Relaxed structures: Pmc21 AlGaN2(010) [wurtzite (10-10)] on P42/mnm SnO2(110)

4 cells of AlGaN2(010) on 3 of SnO2(110), with [100] along [001]; the film is strained by +2.0% and −0.9% in the plane and −0.3% along its normal. The learned potential PET-MAD placed the film on the substrate, for up to three pairs of terminations. DFT then relaxed up to 6 Å on each side of the interface, with the rest of the substrate held and the rest of the film rigid, and the same atoms of each slab alone.

The strained slab of Pmc21 AlGaN2(010) [wurtzite (10-10)] alone (32 Al, 32 Ga and 64 N atoms), relaxed in r2SCAN+rVV10:
128
Lattice="3.2048 0 0 0 20.1608 0 0 0 33.6" pbc="T T F"
N 0.004 0.972 6.973
N 0.004 6.012 6.973
N 0.004 11.052 6.973
N 0.004 16.092 6.973
Ga 0.004 2.771 7.157
Ga 0.004 7.811 7.157
Ga 0.004 12.852 7.157
Ga 0.004 17.892 7.157
Al 1.607 0.421 7.7
Al 1.607 5.461 7.7
Al 1.607 10.501 7.7
Al 1.607 15.541 7.7
N 1.607 3.573 7.801
N 1.607 8.613 7.801
N 1.607 13.653 7.801
N 1.607 18.693 7.801
N 1.607 1.03 9.557
Al 1.607 2.91 9.621
N 1.607 6.07 9.557
Al 1.607 7.95 9.621
N 1.607 11.11 9.557
Al 1.607 12.99 9.621
N 1.607 16.15 9.557
Al 1.607 18.031 9.621
N 0.004 3.489 10.432
N 0.004 8.529 10.432
N 0.004 13.569 10.432
N 0.004 18.61 10.432
Ga 0.004 0.413 10.457
Ga 0.004 5.454 10.457
Ga 0.004 10.494 10.457
Ga 0.004 15.534 10.457
N 0.005 0.962 12.337
Ga 0.005 2.92 12.297
N 0.005 6.002 12.337
Ga 0.005 7.96 12.297
N 0.005 11.042 12.337
Ga 0.005 13.001 12.297
N 0.005 16.082 12.337
Ga 0.005 18.041 12.297
Al 1.608 0.392 13.188
N 1.607 3.54 13.219
Al 1.608 5.433 13.188
N 1.607 8.58 13.219
Al 1.608 10.473 13.188
N 1.607 13.62 13.219
Al 1.608 15.513 13.188
N 1.607 18.661 13.219
N 1.607 1.021 14.963
Al 1.607 2.913 14.995
N 1.607 6.061 14.963
Al 1.607 7.954 14.995
N 1.607 11.101 14.963
Al 1.607 12.994 14.995
N 1.607 16.142 14.963
Al 1.607 18.034 14.995
N 0.004 3.483 15.846
N 0.004 8.524 15.846
N 0.004 13.564 15.846
N 0.004 18.604 15.846
Ga 0.005 0.401 15.886
Ga 0.005 5.441 15.886
Ga 0.005 10.482 15.886
Ga 0.005 15.522 15.886
Ga 0.005 2.92 17.715
Ga 0.005 7.96 17.715
Ga 0.005 13.001 17.715
Ga 0.005 18.041 17.715
N 0.005 0.962 17.754
N 0.005 6.002 17.754
N 0.005 11.042 17.754
N 0.005 16.082 17.754
Al 1.608 0.392 18.605
N 1.607 3.54 18.636
Al 1.608 5.433 18.605
N 1.607 8.58 18.636
Al 1.608 10.473 18.605
N 1.607 13.62 18.636
Al 1.608 15.513 18.605
N 1.607 18.661 18.636
N 1.607 1.021 20.381
Al 1.607 2.913 20.413
N 1.607 6.061 20.381
Al 1.607 7.954 20.413
N 1.607 11.101 20.381
Al 1.607 12.994 20.413
N 1.607 16.142 20.381
Al 1.607 18.034 20.413
Ga 0.005 0.401 21.303
N 0.004 3.483 21.263
Ga 0.005 5.441 21.303
N 0.004 8.524 21.263
Ga 0.005 10.482 21.303
N 0.004 13.564 21.263
Ga 0.005 15.522 21.303
N 0.004 18.604 21.263
Ga 0.004 2.937 23.141
Ga 0.004 7.977 23.141
Ga 0.004 13.017 23.141
Ga 0.004 18.057 23.141
N 0.004 0.97 23.169
N 0.004 6.01 23.169
N 0.004 11.051 23.169
N 0.004 16.091 23.169
Al 1.606 0.387 23.972
N 1.606 3.546 24.048
Al 1.606 5.427 23.972
N 1.606 8.586 24.048
Al 1.606 10.467 23.972
N 1.606 13.626 24.048
Al 1.606 15.508 23.972
N 1.606 18.666 24.048
N 1.605 1.041 25.797
N 1.605 6.081 25.797
N 1.605 11.121 25.797
N 1.605 16.162 25.797
Al 1.607 2.929 25.895
Al 1.607 7.969 25.895
Al 1.607 13.009 25.895
Al 1.607 18.049 25.895
Ga 0.003 0.236 26.431
Ga 0.003 5.276 26.431
Ga 0.003 10.316 26.431
Ga 0.003 15.356 26.431
N 0.004 3.475 26.63
N 0.004 8.516 26.63
N 0.004 13.556 26.63
N 0.004 18.596 26.63
